Relaxed structures from a DFT study of the reaction O-H* + Hf(NMe2)4 → O-Hf(NMe2)3* + HNMe2 (first ligand exchange) on hydroxylated monoclinic ZrO2(001), with 7.5 bridging OH per nm²

They can include metastable forms and reference structures, such as a clean host or a free molecule. Learned potentials proposed many of the starting structures, and made any amorphous part.

A slab (H16O72Zr32), relaxed in r2SCAN+rVV10 with the first 36 atoms held:
120
Lattice="10.2553 0 0 0 10.4642 0 0 0 32.5" pbc="T T F"
H 3.344 1.965 6.001
H 8.471 1.965 6.001
H 3.344 7.197 6
H 8.47 7.197 6.002
O 3.894 1.322 6.456
O 9.021 1.323 6.457
O 3.893 6.554 6.456
O 9.021 6.554 6.456
H 0.603 0.282 6.557
H 5.73 0.278 6.562
H 0.602 5.511 6.561
H 5.73 5.51 6.561
O 4.349 3.903 6.783
O 9.478 3.904 6.783
O 4.349 9.136 6.783
O 9.477 9.136 6.783
O 1.222 0.825 7.076
O 6.349 0.824 7.077
O 1.222 6.057 7.077
O 6.349 6.056 7.077
Zr 3.026 5.014 7.702
Zr 8.153 5.014 7.702
Zr 3.026 10.246 7.702
Zr 8.154 10.246 7.702
Zr 5.121 2.435 7.93
Zr 10.249 2.435 7.93
Zr 5.122 7.667 7.93
Zr 10.249 7.667 7.93
O 1.74 3.493 8.247
O 6.868 3.492 8.246
O 1.74 8.725 8.247
O 6.868 8.724 8.246
O 3.649 1.244 9.036
O 8.777 1.244 9.037
O 3.649 6.476 9.036
O 8.777 6.476 9.037
O 4.069 3.925 9.339
O 9.196 3.925 9.339
O 4.069 9.157 9.339
O 9.196 9.157 9.339
O 0.861 1.637 9.843
O 5.989 1.638 9.843
O 0.862 6.869 9.843
O 5.989 6.87 9.843
Zr 2.497 2.8 10.24
Zr 7.624 2.8 10.241
Zr 2.496 8.032 10.24
Zr 7.624 8.032 10.241
Zr 4.759 0.224 10.676
Zr 9.886 0.224 10.676
Zr 4.759 5.456 10.676
Zr 9.886 5.456 10.676
O 1.31 4.28 10.997
O 6.438 4.28 10.996
O 1.311 9.513 10.996
O 6.439 9.513 10.996
O 3.188 1.337 11.628
O 8.315 1.336 11.628
O 3.188 6.569 11.628
O 8.315 6.568 11.628
O 3.659 3.878 11.924
O 8.786 3.878 11.924
O 3.659 9.111 11.923
O 8.787 9.11 11.923
O 0.404 0.931 12.565
O 5.531 0.931 12.565
O 0.403 6.163 12.565
O 5.531 6.163 12.565
Zr 2.092 4.993 12.877
Zr 7.22 4.993 12.877
Zr 2.092 10.225 12.877
Zr 7.22 10.225 12.877
Zr 4.348 2.424 13.314
Zr 9.476 2.424 13.314
Zr 4.348 7.656 13.314
Zr 9.476 7.656 13.314
O 0.874 3.56 13.692
O 6.002 3.56 13.692
O 0.874 8.792 13.692
O 6.002 8.791 13.692
O 2.769 1.297 14.223
O 7.896 1.297 14.223
O 2.769 6.529 14.223
O 7.897 6.529 14.223
O 3.213 3.981 14.506
O 8.34 3.981 14.506
O 3.213 9.213 14.506
O 8.34 9.213 14.506
O 5.079 1.763 15.329
O 10.207 1.763 15.328
O 5.08 6.996 15.329
O 10.207 6.996 15.329
Zr 1.72 2.783 15.615
Zr 6.847 2.782 15.615
Zr 1.72 8.015 15.615
Zr 6.847 8.015 15.615
Zr 3.806 0.22 15.86
Zr 8.933 0.22 15.859
Zr 3.806 5.453 15.86
Zr 8.933 5.453 15.86
O 0.508 4.427 16.428
O 5.636 4.427 16.428
O 0.509 9.66 16.427
O 5.636 9.659 16.428
O 2.472 1.321 16.788
O 7.601 1.322 16.788
O 2.474 6.554 16.789
O 7.601 6.554 16.788
H 1.125 4.994 16.926
H 6.253 4.994 16.925
H 1.125 10.231 16.922
H 6.253 10.227 16.925
O 2.955 3.897 17.086
O 8.083 3.898 17.086
O 2.956 9.13 17.086
O 8.084 9.129 17.086
H 3.496 3.251 17.547
H 8.623 3.251 17.547
H 3.497 8.482 17.545
H 8.623 8.482 17.546

A slab (C8H40HfN4O72Zr32), relaxed in r2SCAN+rVV10 with the first 36 atoms held:
157
Lattice="10.2553 0 0 0 10.4642 0 0 0 32.5" pbc="T T F"
H 3.344 1.965 6.001
H 8.471 1.965 6.001
H 3.344 7.197 6
H 8.47 7.197 6.002
O 3.894 1.322 6.456
O 9.021 1.323 6.457
O 3.893 6.554 6.456
O 9.021 6.554 6.456
H 0.603 0.282 6.557
H 5.73 0.278 6.562
H 0.602 5.511 6.561
H 5.73 5.51 6.561
O 4.349 3.903 6.783
O 9.478 3.904 6.783
O 4.349 9.136 6.783
O 9.477 9.136 6.783
O 1.222 0.825 7.076
O 6.349 0.824 7.077
O 1.222 6.057 7.077
O 6.349 6.056 7.077
Zr 3.026 5.014 7.702
Zr 8.153 5.014 7.702
Zr 3.026 10.246 7.702
Zr 8.154 10.246 7.702
Zr 5.121 2.435 7.93
Zr 10.249 2.435 7.93
Zr 5.122 7.667 7.93
Zr 10.249 7.667 7.93
O 1.74 3.493 8.247
O 6.868 3.492 8.246
O 1.74 8.725 8.247
O 6.868 8.724 8.246
O 3.649 1.244 9.036
O 8.777 1.244 9.037
O 3.649 6.476 9.036
O 8.777 6.476 9.037
O 9.207 3.926 9.33
O 4.066 9.157 9.337
O 9.2 9.153 9.33
O 4.064 3.929 9.353
O 0.864 1.637 9.836
O 0.866 6.867 9.844
O 5.981 1.655 9.856
O 5.971 6.89 9.865
Zr 2.487 2.808 10.247
Zr 7.627 2.806 10.233
Zr 2.499 8.03 10.242
Zr 7.628 8.028 10.234
Zr 4.756 0.225 10.672
Zr 9.888 0.217 10.663
Zr 9.901 5.448 10.677
Zr 4.752 5.46 10.691
O 1.33 4.295 11.012
O 6.454 4.321 10.954
O 1.307 9.495 10.997
O 6.451 9.53 10.969
O 3.187 1.348 11.62
O 8.316 1.33 11.618
O 8.329 6.564 11.616
O 3.173 6.578 11.673
O 8.797 3.869 11.891
O 3.662 9.107 11.918
O 8.788 9.105 11.909
O 3.658 3.896 11.962
O 0.416 0.924 12.525
O 5.496 0.884 12.582
O 5.501 6.124 12.608
O 0.416 6.161 12.589
Zr 2.113 5.008 12.931
Zr 7.221 4.984 12.853
Zr 2.101 10.229 12.871
Zr 7.203 10.21 12.858
Zr 4.338 2.428 13.315
Zr 9.482 2.396 13.272
Zr 4.328 7.662 13.338
Zr 9.472 7.657 13.299
O 0.908 3.534 13.647
O 6.067 3.455 13.572
O 6.022 8.728 13.646
O 0.859 8.819 13.733
O 2.772 1.285 14.201
O 7.903 1.27 14.193
O 7.913 6.516 14.184
O 2.745 6.543 14.348
O 8.361 3.95 14.445
O 3.205 9.217 14.489
O 8.334 9.197 14.487
O 3.237 4.01 14.625
O 10.23 1.682 15.24
O 5.084 1.79 15.317
O 10.197 7.026 15.34
O 5.023 7.079 15.383
Zr 6.881 2.742 15.53
Zr 1.614 2.898 15.625
Zr 1.696 8.027 15.609
Zr 6.864 7.99 15.597
Zr 8.951 0.189 15.83
Zr 3.772 0.294 15.822
Zr 8.992 5.386 15.796
Zr 3.868 5.514 16.012
O 5.711 4.46 16.11
O 0.39 4.307 16.311
O 5.641 9.691 16.343
O 0.524 9.657 16.497
H 6.298 5.068 16.607
O 7.58 6.482 16.716
O 7.63 1.288 16.759
O 2.476 1.413 16.792
H 6.254 10.288 16.812
H 1.141 10.287 16.915
O 8.05 3.855 17.049
O 2.358 6.556 17.02
O 3.006 9.143 17.024
O 8.093 9.079 17.07
H 3.751 8.553 17.188
O 2.874 3.997 17.315
H 8.619 3.16 17.394
H 8.685 8.426 17.454
H 3.364 3.22 17.616
H 0.181 4.838 17.964
H 0.003 7.235 18.321
H 6.105 7.467 18.289
N 4.659 5.893 18.363
H 6.609 5.048 18.518
H 4.439 8.003 18.596
H 5.292 3.885 18.673
H 8.732 6.413 18.755
C 5.16 7.209 18.778
C 5.599 4.904 18.911
N 0.245 5.228 18.921
Hf 2.568 5.602 18.964
C 9.792 6.517 19.004
H 2.048 2.388 19.092
H 2.434 8.717 19.079
H 0.072 3.27 19.671
H 8.817 4.209 19.719
C 9.903 4.257 19.85
H 3.569 2.008 19.902
H 5.345 7.227 19.863
C 2.626 2.575 19.997
H 5.659 4.992 20.003
H 9.893 6.913 20.013
C 2.229 8.485 20.123
N 2.869 3.985 20.21
N 2.25 7.056 20.38
H 1.241 8.911 20.364
H 2.965 9.019 20.743
H 2.081 2.129 20.845
H 10.13 4.544 20.877
H 4.545 3.55 21.423
C 3.626 4.155 21.438
H 3.921 5.197 21.587
C 1.815 6.81 21.742
H 1.716 5.744 21.944
H 0.837 7.28 21.934
H 3.048 3.839 22.32
H 2.515 7.234 22.477

A slab (C8H40HfN4O72Zr32), relaxed in r2SCAN+rVV10 with the first 36 atoms held:
157
Lattice="10.2553 0 0 0 10.4642 0 0 0 32.5" pbc="T T F"
H 3.344 1.965 6.001
H 8.471 1.965 6.001
H 3.344 7.197 6
H 8.47 7.197 6.002
O 3.894 1.322 6.456
O 9.021 1.323 6.457
O 3.893 6.554 6.456
O 9.021 6.554 6.456
H 0.603 0.282 6.557
H 5.73 0.278 6.562
H 0.602 5.511 6.561
H 5.73 5.51 6.561
O 4.349 3.903 6.783
O 9.478 3.904 6.783
O 4.349 9.136 6.783
O 9.477 9.136 6.783
O 1.222 0.825 7.076
O 6.349 0.824 7.077
O 1.222 6.057 7.077
O 6.349 6.056 7.077
Zr 3.026 5.014 7.702
Zr 8.153 5.014 7.702
Zr 3.026 10.246 7.702
Zr 8.154 10.246 7.702
Zr 5.121 2.435 7.93
Zr 10.249 2.435 7.93
Zr 5.122 7.667 7.93
Zr 10.249 7.667 7.93
O 1.74 3.493 8.247
O 6.868 3.492 8.246
O 1.74 8.725 8.247
O 6.868 8.724 8.246
O 3.649 1.244 9.036
O 8.777 1.244 9.037
O 3.649 6.476 9.036
O 8.777 6.476 9.037
O 4.073 3.928 9.344
O 9.204 3.93 9.334
O 4.072 9.156 9.328
O 9.197 9.155 9.33
O 0.849 1.66 9.864
O 5.982 1.653 9.852
O 0.848 6.894 9.862
O 5.975 6.887 9.864
Zr 2.491 2.814 10.245
Zr 7.622 2.812 10.236
Zr 2.506 8.026 10.235
Zr 7.63 8.025 10.235
Zr 4.757 0.22 10.663
Zr 9.88 0.216 10.666
Zr 9.9 5.45 10.68
Zr 4.764 5.45 10.692
O 1.357 4.345 10.962
O 6.467 4.323 10.97
O 1.322 9.522 10.966
O 6.447 9.52 10.971
O 3.184 1.339 11.618
O 8.309 1.341 11.618
O 8.318 6.564 11.642
O 3.178 6.566 11.662
O 3.673 3.888 11.935
O 8.807 3.88 11.9
O 3.66 9.093 11.898
O 8.781 9.093 11.905
O 0.363 0.857 12.57
O 5.507 0.885 12.561
O 0.385 6.113 12.622
O 5.511 6.125 12.62
Zr 2.09 10.223 12.838
Zr 2.108 4.996 12.912
Zr 7.248 5.001 12.892
Zr 7.21 10.209 12.852
Zr 4.366 2.427 13.288
Zr 9.483 2.428 13.266
Zr 4.319 7.646 13.323
Zr 9.445 7.639 13.32
O 1.018 3.375 13.494
O 6.095 3.451 13.564
O 0.871 8.767 13.674
O 5.988 8.761 13.672
O 2.782 1.283 14.192
O 7.916 1.279 14.19
O 2.736 6.533 14.304
O 7.88 6.534 14.255
O 8.398 4.003 14.488
O 3.195 9.223 14.451
O 8.321 9.215 14.469
O 3.286 3.988 14.578
O 5.102 1.755 15.279
O 10.208 1.773 15.287
O 4.984 7.073 15.398
O 10.125 7.104 15.374
Zr 1.724 2.741 15.495
Zr 6.901 2.744 15.508
Zr 1.67 8.041 15.557
Zr 6.831 8.01 15.604
Zr 3.829 0.219 15.799
Zr 8.938 0.207 15.817
O 0.601 4.509 15.87
Zr 3.863 5.476 15.991
Zr 8.951 5.48 15.991
O 5.703 4.44 16.122
H 1.135 5.217 16.289
O 0.543 9.722 16.414
O 5.631 9.681 16.42
H 6.274 5.046 16.642
O 2.517 1.323 16.755
O 7.595 1.275 16.751
O 7.442 6.518 16.789
H 1.173 10.348 16.824
H 6.268 10.289 16.846
O 2.214 6.477 16.868
O 8.072 3.805 17.001
O 2.979 9.075 16.991
O 8.081 9.117 17.021
O 2.679 3.901 17.189
H 3.678 8.477 17.275
H 8.618 8.496 17.519
H 3.182 3.179 17.587
H 8.411 3.18 17.644
H 10.182 7.875 18.11
N 4.314 5.643 18.303
N 10.05 5.767 18.311
H 5.917 7.05 18.339
H 4.777 3.571 18.568
H 4.298 7.755 18.591
H 6.158 4.646 18.691
C 9.697 7.126 18.745
H 8.607 7.259 18.719
Hf 2.066 5.503 18.785
C 4.93 6.889 18.781
H 2.764 2.163 18.934
C 5.089 4.556 18.918
H 9.623 3.847 19.131
H 1.729 8.591 19.059
H 8.256 4.996 19.166
C 9.343 4.894 19.268
H 10.011 7.324 19.778
C 2.352 2.435 19.902
H 5.059 6.861 19.87
H 1.473 1.787 20.047
N 1.995 3.835 20.018
H 4.978 4.568 20.011
C 2.106 8.356 20.053
N 2.297 6.928 20.245
H 3.056 8.9 20.169
H 9.586 5.161 20.304
H 3.084 2.149 20.673
H 1.406 8.772 20.794
C 1.385 3.999 21.334
H 0.494 3.359 21.434
H 1.075 5.026 21.518
C 2.953 6.709 21.522
H 3.288 5.678 21.627
H 3.833 7.36 21.627
H 2.081 3.708 22.135
H 2.286 6.94 22.367

A slab (C8H40HfN4O72Zr32), relaxed in r2SCAN+rVV10 with the first 36 atoms held:
157
Lattice="10.2553 0 0 0 10.4642 0 0 0 32.5" pbc="T T F"
H 3.344 1.965 6.001
H 8.471 1.965 6.001
H 3.344 7.197 6
H 8.47 7.197 6.002
O 3.894 1.322 6.456
O 9.021 1.323 6.457
O 3.893 6.554 6.456
O 9.021 6.554 6.456
H 0.603 0.282 6.557
H 5.73 0.278 6.562
H 0.602 5.511 6.561
H 5.73 5.51 6.561
O 4.349 3.903 6.783
O 9.478 3.904 6.783
O 4.349 9.136 6.783
O 9.477 9.136 6.783
O 1.222 0.825 7.076
O 6.349 0.824 7.077
O 1.222 6.057 7.077
O 6.349 6.056 7.077
Zr 3.026 5.014 7.702
Zr 8.153 5.014 7.702
Zr 3.026 10.246 7.702
Zr 8.154 10.246 7.702
Zr 5.121 2.435 7.93
Zr 10.249 2.435 7.93
Zr 5.122 7.667 7.93
Zr 10.249 7.667 7.93
O 1.74 3.493 8.247
O 6.868 3.492 8.246
O 1.74 8.725 8.247
O 6.868 8.724 8.246
O 3.649 1.244 9.036
O 8.777 1.244 9.037
O 3.649 6.476 9.036
O 8.777 6.476 9.037
O 4.071 3.925 9.331
O 9.198 3.924 9.335
O 4.077 9.159 9.329
O 9.195 9.159 9.346
O 0.856 6.879 9.85
O 0.849 1.651 9.856
O 5.982 1.656 9.86
O 5.979 6.89 9.859
Zr 2.499 2.796 10.232
Zr 7.629 2.802 10.243
Zr 2.5 8.035 10.23
Zr 7.619 8.043 10.249
Zr 4.774 0.214 10.677
Zr 9.879 0.225 10.683
Zr 4.759 5.449 10.668
Zr 9.883 5.456 10.672
O 1.317 4.29 10.975
O 6.457 4.301 10.97
O 1.325 9.543 10.958
O 6.472 9.549 10.987
O 3.195 1.335 11.626
O 3.188 6.569 11.618
O 8.307 6.575 11.636
O 8.303 1.34 11.659
O 3.657 3.872 11.903
O 8.792 3.871 11.917
O 3.673 9.104 11.889
O 8.793 9.12 11.951
O 0.386 0.906 12.586
O 5.516 0.884 12.607
O 0.379 6.13 12.568
O 5.511 6.115 12.574
Zr 2.089 10.213 12.849
Zr 2.083 4.986 12.853
Zr 7.228 4.995 12.865
Zr 7.245 10.236 12.921
Zr 4.33 2.416 13.293
Zr 9.471 2.419 13.33
Zr 9.464 7.649 13.321
Zr 4.368 7.659 13.277
O 6.03 3.508 13.63
O 0.921 8.702 13.585
O 6.096 8.697 13.599
O 0.881 3.536 13.67
O 2.736 1.291 14.208
O 2.784 6.518 14.194
O 7.881 6.516 14.242
O 7.893 1.308 14.306
O 3.232 9.208 14.441
O 3.208 3.981 14.479
O 8.345 3.989 14.49
O 8.387 9.231 14.604
O 5.019 1.828 15.316
O 5.068 7.044 15.313
O 10.206 6.979 15.302
O 10.18 1.818 15.36
Zr 1.74 7.975 15.526
Zr 1.718 2.804 15.615
Zr 6.816 2.792 15.552
Zr 6.847 8.029 15.594
Zr 3.777 0.23 15.801
Zr 3.802 5.467 15.818
Zr 8.93 5.438 15.864
Zr 8.983 0.276 16.019
O 5.648 9.73 16.147
O 0.568 9.652 16.155
O 5.661 4.52 16.264
O 0.539 4.487 16.39
H 6.223 10.407 16.578
H 6.288 5.127 16.703
O 2.5 1.355 16.78
H 1.161 5.105 16.826
O 2.461 6.548 16.767
O 7.644 6.595 16.814
H 1.113 10.152 16.785
O 7.335 1.236 16.871
O 8.047 3.825 16.992
O 2.939 9.124 17.013
O 2.986 3.919 17.068
O 7.985 9.184 17.243
H 3.525 3.239 17.481
H 3.424 8.482 17.538
H 8.5 8.444 17.585
H 9.744 2.712 17.866
H 7.821 3.518 17.913
H 5.19 8.148 18.093
H 5.257 2.513 18.185
N 9.622 0.633 18.283
H 1.016 1.964 18.373
C 10.188 1.975 18.531
H 1.267 10.181 18.609
H 5.619 4.161 18.733
H 10.138 9.089 18.747
H 6.718 7.944 18.93
C 0.226 10.106 18.947
Hf 7.51 0.646 19.023
C 5.646 3.103 19.026
C 5.749 8.436 19.003
H 3.827 0.022 19.18
N 5.877 9.864 19.165
N 6.988 2.673 19.375
H 10.032 2.32 19.561
C 4.715 10.437 19.828
H 4.935 2.988 19.86
H 5.214 7.99 19.854
H 0.231 10.24 20.03
H 4.924 0.988 20.174
H 7.347 4.512 20.346
C 7.427 3.431 20.537
H 4.438 9.854 20.719
H 8.467 3.218 20.778
N 8.085 0.193 20.978
H 9.725 1.52 21.217
H 6.613 9.181 21.317
H 6.825 3.21 21.432
C 9.131 0.802 21.779
C 7.416 9.691 21.84
H 9.828 0.047 22.177
H 8.125 8.931 22.204
H 8.71 1.329 22.649
H 6.994 10.178 22.733

A slab (C8H40HfN4O72Zr32), relaxed in r2SCAN+rVV10 with the first 36 atoms held:
157
Lattice="10.2553 0 0 0 10.4642 0 0 0 32.5" pbc="T T F"
H 3.344 1.965 6.001
H 8.471 1.965 6.001
H 3.344 7.197 6
H 8.47 7.197 6.002
O 3.894 1.322 6.456
O 9.021 1.323 6.457
O 3.894 6.554 6.456
O 9.021 6.554 6.456
H 0.603 0.282 6.557
H 5.73 0.278 6.562
H 0.602 5.511 6.561
H 5.73 5.51 6.561
O 4.349 3.903 6.783
O 9.478 3.904 6.783
O 4.349 9.136 6.783
O 9.477 9.136 6.783
O 1.222 0.825 7.076
O 6.349 0.824 7.078
O 1.222 6.057 7.077
O 6.349 6.056 7.077
Zr 3.026 5.014 7.702
Zr 8.153 5.014 7.702
Zr 3.026 10.246 7.702
Zr 8.154 10.246 7.702
Zr 5.121 2.435 7.93
Zr 10.249 2.435 7.93
Zr 5.122 7.667 7.93
Zr 10.249 7.667 7.93
O 1.74 3.493 8.247
O 6.868 3.492 8.246
O 1.74 8.725 8.247
O 6.868 8.724 8.246
O 3.649 1.244 9.036
O 8.777 1.244 9.037
O 3.649 6.476 9.036
O 8.777 6.476 9.036
O 4.068 3.928 9.349
O 9.204 3.926 9.334
O 4.068 9.155 9.334
O 9.198 9.153 9.331
O 0.862 1.64 9.838
O 0.861 6.872 9.848
O 5.983 1.651 9.851
O 5.977 6.885 9.862
Zr 2.49 2.808 10.244
Zr 7.623 2.809 10.237
Zr 2.501 8.027 10.238
Zr 7.629 8.027 10.236
Zr 4.756 0.222 10.666
Zr 9.884 0.221 10.662
Zr 9.9 5.45 10.68
Zr 4.761 5.455 10.691
O 1.334 4.304 10.997
O 6.461 4.32 10.967
O 1.308 9.502 10.986
O 6.446 9.519 10.974
O 3.187 1.343 11.619
O 8.313 1.335 11.617
O 8.321 6.564 11.636
O 3.179 6.571 11.663
O 3.664 3.892 11.95
O 8.801 3.877 11.904
O 3.656 9.102 11.912
O 8.784 9.101 11.91
O 0.407 0.923 12.526
O 5.509 0.892 12.561
O 5.512 6.132 12.611
O 0.408 6.152 12.59
Zr 2.112 5.004 12.919
Zr 7.237 4.993 12.881
Zr 2.089 10.224 12.854
Zr 7.21 10.212 12.854
Zr 4.359 2.424 13.299
Zr 9.485 2.416 13.279
Zr 4.323 7.65 13.331
Zr 9.454 7.642 13.314
O 0.939 3.5 13.621
O 6.08 3.46 13.57
O 0.844 8.811 13.708
O 5.987 8.769 13.672
O 2.776 1.285 14.2
O 7.914 1.281 14.189
O 7.882 6.531 14.239
O 2.734 6.535 14.316
O 8.382 3.991 14.488
O 3.191 9.215 14.474
O 8.318 9.205 14.479
O 3.262 3.989 14.602
O 10.254 1.677 15.234
O 5.104 1.748 15.278
O 10.171 7.024 15.337
O 4.999 7.074 15.382
Zr 6.888 2.747 15.519
Zr 1.715 2.766 15.551
Zr 1.679 8.033 15.584
Zr 6.826 8.018 15.606
Zr 3.82 0.233 15.812
Zr 8.944 0.198 15.822
Zr 8.921 5.471 15.928
Zr 3.844 5.5 16.008
O 5.672 4.432 16.114
O 0.41 4.26 16.199
O 5.63 9.689 16.417
O 0.509 9.666 16.467
H 6.227 4.984 16.697
O 7.63 1.299 16.754
O 2.545 1.375 16.781
O 7.488 6.532 16.777
O 2.307 6.573 16.936
H 1.137 10.253 16.924
H 6.263 10.282 16.865
O 7.974 3.857 17.044
O 2.952 9.14 17.019
O 8.07 9.117 17.045
H 0.584 4.707 17.059
O 2.718 3.975 17.237
H 3.573 8.513 17.402
H 8.474 3.2 17.535
H 8.614 8.485 17.523
H 3.228 3.249 17.617
H 0.009 7.805 18.126
N 4.432 5.709 18.321
N 10.202 5.702 18.404
H 6.091 7.04 18.371
H 4.516 7.838 18.508
H 4.862 3.633 18.605
H 6.265 4.684 18.688
H 8.704 7.158 18.718
C 5.081 6.946 18.777
C 9.797 7.062 18.78
C 5.201 4.616 18.936
Hf 2.229 5.629 18.864
H 2.907 2.285 19.024
H 1.698 8.727 19.105
H 9.787 3.767 19.17
H 8.41 4.896 19.215
C 9.495 4.808 19.334
H 10.076 7.311 19.813
H 5.161 6.965 19.87
C 2.532 2.572 20.004
H 5.112 4.642 20.031
N 2.194 3.976 20.115
C 2.159 8.528 20.07
H 3.088 9.119 20.109
H 1.653 1.935 20.188
N 2.43 7.115 20.265
H 9.722 5.048 20.38
H 3.291 2.286 20.75
H 1.496 8.92 20.856
C 1.629 4.169 21.446
C 3.13 6.939 21.525
H 0.76 3.512 21.599
H 1.298 5.195 21.605
H 3.514 5.924 21.632
H 3.984 7.628 21.599
H 2.36 3.924 22.232
H 2.477 7.148 22.386

A slab (C6H33HfN3O72Zr32), relaxed in r2SCAN+rVV10 with the first 36 atoms held:
147
Lattice="10.2553 0 0 0 10.4642 0 0 0 32.5" pbc="T T F"
H 3.344 1.965 6.001
H 8.471 1.965 6.001
H 3.344 7.197 6
H 8.47 7.197 6.002
O 3.894 1.322 6.456
O 9.021 1.323 6.457
O 3.893 6.554 6.456
O 9.021 6.554 6.456
H 0.603 0.282 6.557
H 5.73 0.278 6.562
H 0.602 5.511 6.561
H 5.73 5.51 6.561
O 4.349 3.903 6.783
O 9.478 3.904 6.783
O 4.349 9.136 6.783
O 9.477 9.136 6.783
O 1.222 0.825 7.076
O 6.349 0.824 7.077
O 1.222 6.057 7.077
O 6.349 6.056 7.077
Zr 3.026 5.014 7.702
Zr 8.153 5.014 7.702
Zr 3.026 10.246 7.702
Zr 8.154 10.246 7.702
Zr 5.121 2.435 7.93
Zr 10.249 2.435 7.93
Zr 5.122 7.667 7.93
Zr 10.249 7.667 7.93
O 1.74 3.493 8.247
O 6.868 3.492 8.246
O 1.74 8.725 8.247
O 6.868 8.724 8.246
O 3.649 1.244 9.036
O 8.777 1.244 9.037
O 3.649 6.476 9.036
O 8.777 6.476 9.037
O 4.072 3.925 9.341
O 9.195 3.925 9.344
O 4.068 9.156 9.334
O 9.197 9.155 9.335
O 0.864 1.635 9.839
O 5.986 1.646 9.845
O 0.86 6.867 9.842
O 5.987 6.875 9.854
Zr 2.498 2.8 10.238
Zr 7.617 2.809 10.247
Zr 2.496 8.028 10.234
Zr 7.628 8.031 10.24
Zr 4.757 0.224 10.668
Zr 9.885 0.224 10.67
Zr 4.774 5.449 10.686
Zr 9.883 5.457 10.678
O 1.314 4.287 10.988
O 6.455 4.296 11.004
O 1.304 9.503 10.995
O 6.444 9.518 10.981
O 3.187 1.335 11.62
O 8.314 1.34 11.625
O 3.193 6.571 11.63
O 8.314 6.565 11.64
O 3.661 3.875 11.923
O 8.792 3.888 11.939
O 3.653 9.116 11.91
O 8.788 9.098 11.917
O 0.397 0.926 12.551
O 5.53 0.92 12.554
O 5.523 6.143 12.6
O 0.407 6.161 12.567
Zr 2.087 4.989 12.865
Zr 7.25 5.007 12.928
Zr 2.079 10.222 12.87
Zr 7.222 10.221 12.863
Zr 4.356 2.411 13.302
Zr 9.464 2.426 13.309
Zr 9.453 7.635 13.328
Zr 4.342 7.67 13.291
O 0.897 3.532 13.66
O 6.033 3.533 13.664
O 0.864 8.776 13.715
O 5.998 8.785 13.666
O 2.782 1.276 14.199
O 7.887 1.297 14.211
O 2.752 6.532 14.228
O 7.904 6.546 14.253
O 3.224 3.974 14.509
O 3.199 9.207 14.49
O 8.335 9.214 14.482
O 8.381 3.998 14.568
O 10.23 1.695 15.26
O 5.078 1.765 15.313
O 5.022 7.043 15.322
O 10.21 6.981 15.374
Zr 1.666 2.785 15.583
Zr 6.862 2.79 15.583
Zr 1.71 8.004 15.584
Zr 6.843 7.996 15.599
Zr 3.804 0.226 15.839
Zr 8.924 0.208 15.835
Zr 3.85 5.454 15.784
Zr 9.011 5.442 16.1
O 5.649 4.477 16.318
O 0.548 4.266 16.444
O 0.515 9.658 16.404
O 5.615 9.665 16.417
H 6.276 5.127 16.719
O 7.598 1.301 16.773
O 2.514 1.364 16.784
O 2.405 6.423 16.823
O 7.436 6.5 16.781
H 1.128 10.23 16.899
H 6.247 10.252 16.874
O 8.066 9.11 17.031
O 7.991 3.832 17.119
O 3.078 3.94 17.145
O 2.933 9.078 17.052
H 3.56 3.202 17.533
H 8.606 8.496 17.534
H 8.377 3.129 17.646
H 3.483 8.497 17.583
H 0.145 7.93 18.047
H 9.969 2.406 18.133
Hf 1.485 4.986 18.245
N 9.777 5.919 18.412
H 4.243 6.723 18.554
H 0.819 1.222 18.825
C 9.889 7.327 18.801
C 0.302 2.174 19.026
H 8.89 7.748 18.993
N 1.249 3.231 19.311
H 7.851 5.632 19.252
H 8.91 4.218 19.366
C 8.885 5.302 19.411
C 3.826 6.763 19.566
N 2.619 5.981 19.668
H 0.189 7.45 19.74
H 3.661 7.824 19.823
H 2.752 1.855 19.868
H 9.86 1.998 19.86
H 4.609 6.393 20.246
C 2.234 2.745 20.261
H 9.19 5.595 20.425
H 2.982 3.51 20.472
C 2.145 5.979 21.04
H 1.248 5.36 21.143
H 1.77 2.45 21.214
H 1.894 6.994 21.387
H 2.9 5.581 21.736
